Relaxed point defects in NiAl3Cu4S8 (P-4)

Each is one defect in a periodic cell, named by the atoms that it adds and removes. Nearby atoms may have rearranged, and its site needn't be the most stable one. Unless it was free, the lattice is the bulk crystal's, which may come from another functional.

One Cu vacancy (Al12Cu15Ni4S32), relaxed in r2SCAN:
63
Lattice="-10.5139 0.0003 0 -10.5136 -10.5279 0 -10.514 5.2644 10.4636" pbc="T T T"
Cu -13.14 -7.894 0.001
Cu -7.893 -7.896 0.002
Cu -13.134 -2.632 0.002
Cu -7.887 -2.633 0.001
Ni -10.514 0 0.005
Ni -5.257 0 0.004
S -19.742 -9.228 1.289
S -14.476 -9.236 1.287
S -17.059 -6.558 1.28
S -11.797 -6.555 1.279
S -14.482 -3.97 1.28
S -9.231 -3.973 1.279
S -11.799 -1.3 1.289
S -6.551 -1.291 1.287
Al -21.06 -7.914 2.599
Al -15.771 -7.897 2.571
Cu -18.4 -5.262 2.59
Cu -13.141 -5.266 2.59
Al -15.77 -2.63 2.571
Al -10.481 -2.613 2.599
Cu -13.111 0.022 2.613
Cu -7.916 -0.022 2.613
S -19.713 -6.612 3.915
S -14.462 -6.611 3.92
S -17.08 -3.916 3.92
S -11.829 -3.915 3.915
S -14.454 -1.347 3.914
S -9.241 -1.324 3.948
S -11.787 1.325 3.948
S -6.574 1.348 3.914
Cu -21.028 -5.264 5.23
Cu -15.771 -5.264 5.231
Al -18.429 -2.603 5.203
Cu -15.771 0 5.229
Al -13.113 2.604 5.203
Al -13.113 -2.603 5.262
Al -7.915 2.604 5.262
S -22.372 -6.581 6.549
S -17.116 -6.573 6.545
S -14.425 -3.954 6.545
S -19.683 -3.946 6.549
S -17.117 -1.315 6.548
S -11.832 -1.275 6.514
S -14.425 1.316 6.548
S -9.196 1.276 6.514
Al -23.652 -5.264 7.893
Al -18.403 -5.263 7.893
Cu -21.051 -2.603 7.853
Cu -15.77 -2.632 7.875
Al -18.421 0.033 7.86
Al -13.12 -0.032 7.86
Cu -15.772 2.632 7.875
Cu -10.491 2.604 7.853
S -27.58 -3.973 9.185
S -22.317 -3.971 9.179
S -24.988 -1.289 9.18
S -19.726 -1.289 9.171
S -22.329 1.29 9.171
S -17.067 1.29 9.18
S -19.739 3.972 9.179
S -14.475 3.975 9.185
Ni -21.028 0.001 10.444
Ni -15.771 0 10.452
